Relaxed structures from a DFT study of CF3CO adsorbed on Ir(211)

They can include metastable forms and reference structures, such as a clean host or a free molecule. Learned potentials proposed many of the starting structures, and made any amorphous part.

A slab (C2F3Ir72O), relaxed in rev-vdW-DF2 with the first 36 atoms held:
78
Lattice="10.5678 0 0 -2.1136 10.3543 0 0 0 25" pbc="T T F"
Ir 9.511 0.863 6
Ir 7.397 2.589 6
Ir 5.284 4.314 6
Ir 3.17 6.04 6
Ir 1.057 7.766 6
Ir -1.057 9.492 6
Ir 3.523 0 6.788
Ir 1.409 1.726 6.788
Ir -0.705 3.451 6.788
Ir 7.75 5.177 6.788
Ir 5.636 6.903 6.788
Ir 3.523 8.629 6.788
Ir 5.988 0.863 7.575
Ir 3.875 2.589 7.575
Ir 1.761 4.314 7.575
Ir -0.352 6.04 7.575
Ir 8.102 7.766 7.575
Ir 5.988 9.492 7.575
Ir 0 0 8.363
Ir 8.454 1.726 8.363
Ir 6.341 3.451 8.363
Ir 4.227 5.177 8.363
Ir 2.114 6.903 8.363
Ir 0 8.629 8.363
Ir 2.466 0.863 9.151
Ir 0.352 2.589 9.151
Ir 8.806 4.314 9.151
Ir 6.693 6.04 9.151
Ir 4.579 7.766 9.151
Ir 2.466 9.492 9.151
Ir 7.045 0 9.938
Ir 4.932 1.726 9.938
Ir 2.818 3.451 9.938
Ir 0.705 5.177 9.938
Ir -1.409 6.903 9.938
Ir 7.045 8.629 9.938
Ir 9.498 0.845 10.72
Ir 7.38 2.57 10.718
Ir 5.272 4.296 10.722
Ir 3.157 6.023 10.72
Ir 1.036 7.746 10.717
Ir -1.071 9.47 10.718
Ir 1.392 1.703 11.459
Ir 9.844 3.426 11.459
Ir 7.735 5.154 11.454
Ir 5.618 6.879 11.453
Ir 3.499 8.604 11.458
Ir 1.387 10.334 11.457
Ir 5.984 0.877 12.263
Ir 3.875 2.599 12.257
Ir 1.767 4.324 12.257
Ir -0.326 6.032 12.294
Ir 8.113 7.767 12.259
Ir 5.994 9.5 12.255
Ir 0.003 0.003 13.147
Ir 8.449 1.727 13.145
Ir 4.221 5.172 13.143
Ir 2.116 6.905 13.133
Ir 0.003 8.628 13.144
Ir 6.348 3.457 13.152
Ir 2.458 0.835 13.775
Ir 0.329 2.565 13.775
Ir 8.792 4.305 13.775
Ir 6.67 6.03 13.774
Ir 4.575 7.756 13.775
Ir 2.455 9.481 13.78
Ir 4.88 1.655 14.501
Ir 9.076 6.841 14.503
Ir 6.988 8.556 14.503
Ir 4.871 10.281 14.499
Ir 2.762 3.392 14.564
Ir 0.638 5.138 14.551
C 2.384 4.102 16.331
O 1.395 4.896 16.493
F 4.04 2.828 17.512
C 3.245 3.916 17.597
F 4.04 5.001 17.758
F 2.479 3.786 18.696

A slab (C2F3Ir72O), relaxed in rev-vdW-DF2 with the first 36 atoms held:
78
Lattice="10.5678 0 0 -2.1136 10.3543 0 0 0 25" pbc="T T F"
Ir 9.511 0.863 6
Ir 7.397 2.589 6
Ir 5.284 4.314 6
Ir 3.17 6.04 6
Ir 1.057 7.766 6
Ir -1.057 9.492 6
Ir 3.523 0 6.788
Ir 1.409 1.726 6.788
Ir -0.705 3.451 6.788
Ir 7.75 5.177 6.788
Ir 5.636 6.903 6.788
Ir 3.523 8.629 6.788
Ir 5.988 0.863 7.575
Ir 3.875 2.589 7.575
Ir 1.761 4.314 7.575
Ir -0.352 6.04 7.575
Ir 8.102 7.766 7.575
Ir 5.988 9.492 7.575
Ir 0 0 8.363
Ir 8.454 1.726 8.363
Ir 6.341 3.451 8.363
Ir 4.227 5.177 8.363
Ir 2.114 6.903 8.363
Ir 0 8.629 8.363
Ir 2.466 0.863 9.151
Ir 0.352 2.589 9.151
Ir 8.806 4.314 9.151
Ir 6.693 6.04 9.151
Ir 4.579 7.766 9.151
Ir 2.466 9.492 9.151
Ir 7.045 0 9.938
Ir 4.932 1.726 9.938
Ir 2.818 3.451 9.938
Ir 0.705 5.177 9.938
Ir -1.409 6.903 9.938
Ir 7.045 8.629 9.938
Ir 9.497 0.847 10.72
Ir 7.382 2.573 10.723
Ir 5.269 4.294 10.718
Ir 3.155 6.023 10.72
Ir 1.039 7.747 10.718
Ir -1.072 9.467 10.717
Ir 1.389 1.697 11.458
Ir 9.844 3.429 11.453
Ir 7.73 5.158 11.454
Ir 5.615 6.879 11.459
Ir 3.503 8.607 11.459
Ir 1.393 10.329 11.457
Ir 5.998 0.865 12.257
Ir 3.889 2.587 12.264
Ir 1.768 4.322 12.255
Ir -0.353 6.051 12.259
Ir 8.088 7.79 12.294
Ir 5.997 9.499 12.257
Ir 0.002 0.002 13.133
Ir 8.45 1.719 13.143
Ir 4.229 5.172 13.145
Ir 2.116 6.906 13.147
Ir -0.001 8.632 13.144
Ir 6.345 3.46 13.152
Ir 2.458 0.85 13.78
Ir 0.344 2.582 13.775
Ir 8.801 4.29 13.774
Ir 6.686 6.024 13.775
Ir 4.561 7.738 13.775
Ir 2.44 9.479 13.775
Ir 4.872 1.661 14.501
Ir 2.758 3.377 14.499
Ir 0.645 5.106 14.503
Ir 9.115 6.81 14.503
Ir 7.02 8.555 14.551
Ir 4.885 10.287 14.564
C 5.654 10.057 16.331
O 6.631 9.247 16.493
F 6.212 1.114 17.494
C 7.41 0.502 17.602
F 8.347 1.456 17.808
F 5.259 10.056 18.684

A slab (C2F3Ir72O), relaxed in rev-vdW-DF2 with the first 36 atoms held:
78
Lattice="10.5678 0 0 -2.1136 10.3543 0 0 0 25" pbc="T T F"
Ir 9.511 0.863 6
Ir 7.397 2.589 6
Ir 5.284 4.314 6
Ir 3.17 6.04 6
Ir 1.057 7.766 6
Ir -1.057 9.492 6
Ir 3.523 0 6.788
Ir 1.409 1.726 6.788
Ir -0.705 3.451 6.788
Ir 7.75 5.177 6.788
Ir 5.636 6.903 6.788
Ir 3.523 8.629 6.788
Ir 5.988 0.863 7.575
Ir 3.875 2.589 7.575
Ir 1.761 4.314 7.575
Ir -0.352 6.04 7.575
Ir 8.102 7.766 7.575
Ir 5.988 9.492 7.575
Ir 0 0 8.363
Ir 8.454 1.726 8.363
Ir 6.341 3.451 8.363
Ir 4.227 5.177 8.363
Ir 2.114 6.903 8.363
Ir 0 8.629 8.363
Ir 2.466 0.863 9.151
Ir 0.352 2.589 9.151
Ir 8.806 4.314 9.151
Ir 6.693 6.04 9.151
Ir 4.579 7.766 9.151
Ir 2.466 9.492 9.151
Ir 7.045 0 9.938
Ir 4.932 1.726 9.938
Ir 2.818 3.451 9.938
Ir 0.705 5.177 9.938
Ir -1.409 6.903 9.938
Ir 7.045 8.629 9.938
Ir 9.495 0.847 10.723
Ir 7.383 2.568 10.718
Ir 5.269 4.297 10.72
Ir 3.152 6.021 10.718
Ir 1.042 7.742 10.717
Ir -1.071 9.475 10.72
Ir 1.39 1.703 11.454
Ir 9.844 3.432 11.454
Ir 7.729 5.153 11.459
Ir 5.617 6.881 11.459
Ir 3.507 8.603 11.457
Ir 1.389 10.326 11.458
Ir 6.003 0.861 12.264
Ir 3.882 2.596 12.255
Ir 1.761 4.326 12.259
Ir -0.366 6.064 12.294
Ir 8.11 7.773 12.257
Ir 5.998 9.494 12.257
Ir 6.343 3.447 13.145
Ir 4.23 5.18 13.147
Ir 2.112 6.906 13.145
Ir 0.002 8.631 13.134
Ir 8.45 10.348 13.143
Ir 8.458 1.734 13.152
Ir 2.458 0.856 13.775
Ir 0.347 2.564 13.774
Ir 8.8 4.298 13.775
Ir 6.675 6.012 13.776
Ir 4.554 7.753 13.775
Ir 2.458 9.479 13.78
Ir 4.872 1.652 14.5
Ir 2.759 3.381 14.503
Ir 0.661 5.084 14.503
Ir 4.873 10.29 14.501
Ir 9.134 6.83 14.551
Ir 6.999 8.562 14.562
C 7.776 8.342 16.328
O 8.752 7.532 16.492
F 6.162 9.64 17.538
C 7.426 9.168 17.584
F 8.264 10.229 17.663
F 7.557 8.44 18.707

A slab (C2F3Ir72O), relaxed in rev-vdW-DF2 with the first 36 atoms held:
78
Lattice="10.5678 0 0 -2.1136 10.3543 0 0 0 25" pbc="T T F"
Ir 9.511 0.863 6
Ir 7.397 2.589 6
Ir 5.284 4.314 6
Ir 3.17 6.04 6
Ir 1.057 7.766 6
Ir -1.057 9.492 6
Ir 3.523 0 6.788
Ir 1.409 1.726 6.788
Ir -0.705 3.451 6.788
Ir 7.75 5.177 6.788
Ir 5.636 6.903 6.788
Ir 3.523 8.629 6.788
Ir 5.988 0.863 7.575
Ir 3.875 2.589 7.575
Ir 1.761 4.314 7.575
Ir -0.352 6.04 7.575
Ir 8.102 7.766 7.575
Ir 5.988 9.492 7.575
Ir 0 0 8.363
Ir 8.454 1.726 8.363
Ir 6.341 3.451 8.363
Ir 4.227 5.177 8.363
Ir 2.114 6.903 8.363
Ir 0 8.629 8.363
Ir 2.466 0.863 9.151
Ir 0.352 2.589 9.151
Ir 8.806 4.314 9.151
Ir 6.693 6.04 9.151
Ir 4.579 7.766 9.151
Ir 2.466 9.492 9.151
Ir 7.045 0 9.938
Ir 4.932 1.726 9.938
Ir 2.818 3.451 9.938
Ir 0.705 5.177 9.938
Ir -1.409 6.903 9.938
Ir 7.045 8.629 9.938
Ir 9.499 0.844 10.723
Ir 7.384 2.571 10.72
Ir 5.263 4.295 10.718
Ir 3.156 6.019 10.718
Ir 1.043 7.748 10.72
Ir -1.074 9.473 10.717
Ir 1.394 1.703 11.454
Ir 9.845 3.428 11.453
Ir 7.726 5.152 11.458
Ir 5.614 6.882 11.457
Ir 3.506 8.606 11.458
Ir 1.39 10.329 11.459
Ir 5.994 0.872 12.257
Ir 3.901 2.58 12.294
Ir 1.773 4.316 12.259
Ir -0.346 6.048 12.255
Ir 8.097 7.779 12.263
Ir 5.989 9.502 12.257
Ir 8.448 1.72 13.143
Ir 6.342 3.453 13.134
Ir 4.23 5.176 13.144
Ir 2.116 6.906 13.146
Ir -0.005 8.63 13.145
Ir 0.007 0.005 13.151
Ir 2.451 0.853 13.774
Ir 0.329 2.578 13.774
Ir 8.802 4.305 13.775
Ir 6.682 6.029 13.779
Ir 4.572 7.738 13.775
Ir 2.442 9.468 13.774
Ir 2.736 3.39 14.503
Ir 0.647 5.105 14.503
Ir 9.098 6.829 14.499
Ir 6.994 8.557 14.501
Ir 4.864 1.686 14.551
Ir 4.874 10.294 14.566
C 6.58 0.612 16.34
O 5.598 1.415 16.498
F 6.378 9.993 17.421
C 7.342 0.308 17.647
F 7.647 1.447 18.3
F 4.456 9.901 18.455

A slab (C2F3Ir72O), relaxed in rev-vdW-DF2 with the first 36 atoms held:
78
Lattice="10.5678 0 0 -2.1136 10.3543 0 0 0 25" pbc="T T F"
Ir 9.511 0.863 6
Ir 7.397 2.589 6
Ir 5.284 4.314 6
Ir 3.17 6.04 6
Ir 1.057 7.766 6
Ir -1.057 9.492 6
Ir 3.523 0 6.788
Ir 1.409 1.726 6.788
Ir -0.705 3.451 6.788
Ir 7.75 5.177 6.788
Ir 5.636 6.903 6.788
Ir 3.523 8.629 6.788
Ir 5.988 0.863 7.575
Ir 3.875 2.589 7.575
Ir 1.761 4.314 7.575
Ir -0.352 6.04 7.575
Ir 8.102 7.766 7.575
Ir 5.988 9.492 7.575
Ir 0 0 8.363
Ir 8.454 1.726 8.363
Ir 6.341 3.451 8.363
Ir 4.227 5.177 8.363
Ir 2.114 6.903 8.363
Ir 0 8.629 8.363
Ir 2.466 0.863 9.151
Ir 0.352 2.589 9.151
Ir 8.806 4.314 9.151
Ir 6.693 6.04 9.151
Ir 4.579 7.766 9.151
Ir 2.466 9.492 9.151
Ir 7.045 0 9.938
Ir 4.932 1.726 9.938
Ir 2.818 3.451 9.938
Ir 0.705 5.177 9.938
Ir -1.409 6.903 9.938
Ir 7.045 8.629 9.938
Ir 9.501 0.844 10.72
Ir 7.387 2.568 10.725
Ir 5.268 4.294 10.714
Ir 3.158 6.018 10.719
Ir 1.046 7.751 10.719
Ir -1.067 9.473 10.722
Ir 1.398 1.703 11.45
Ir 9.846 3.429 11.451
Ir 7.732 5.144 11.457
Ir 5.616 6.88 11.453
Ir 3.501 8.605 11.466
Ir 1.396 10.328 11.469
Ir 5.995 0.862 12.257
Ir 3.899 2.576 12.273
Ir 1.77 4.318 12.253
Ir -0.341 6.045 12.26
Ir 8.116 7.767 12.253
Ir 5.981 9.496 12.253
Ir 0.009 -0.001 13.148
Ir 8.456 1.724 13.149
Ir 6.337 3.44 13.141
Ir 4.235 5.165 13.139
Ir 2.117 6.9 13.139
Ir 0.02 8.63 13.147
Ir 2.443 0.862 13.771
Ir 0.338 2.573 13.772
Ir 8.806 4.3 13.778
Ir 6.696 6.019 13.776
Ir 4.599 7.702 13.757
Ir 2.447 9.462 13.88
Ir 4.851 1.736 14.549
Ir 2.748 3.407 14.498
Ir 0.655 5.095 14.503
Ir 9.103 6.827 14.5
Ir 7.014 8.547 14.496
Ir 4.943 10.234 14.544
C 3.28 9.819 15.776
O 5.123 0.684 16.261
F 3.626 7.538 16.481
C 3.249 8.772 16.9
F 2 8.664 17.404
F 4.075 9.127 17.908
